Relaxed point defects in CoBe (Pm-3m)

Each is one defect in a periodic cell, named by the atoms that it adds and removes. Nearby atoms may have rearranged, and its site needn't be the most stable one. Unless it was free, the lattice is the bulk crystal's, which may come from another functional.

One interstitial H atom (Be8Co8H, net moment 1.6 μB), relaxed in r2SCAN with the lattice free:
17
Lattice="5.1337 0 0 5.1337 5.2457 0 5.1337 0 5.1337" pbc="T T T"
Co 0.07 0.015 0.025
Co 2.586 0.015 0.025
H 1.328 0.015 1.282
Be 3.895 1.326 1.282
Be 6.462 1.538 1.282
Be 6.462 3.738 1.282
Be 9.029 3.95 1.282
Co 2.586 0.015 2.54
Co 5.204 0.015 2.54
Co 7.789 2.638 2.61
Co 10.268 2.638 2.61
Be 9.029 1.226 3.849
Be 6.462 1.326 3.849
Be 11.595 3.95 3.849
Be 9.029 4.051 3.849
Co 7.789 2.638 5.089
Co 10.268 2.638 5.089
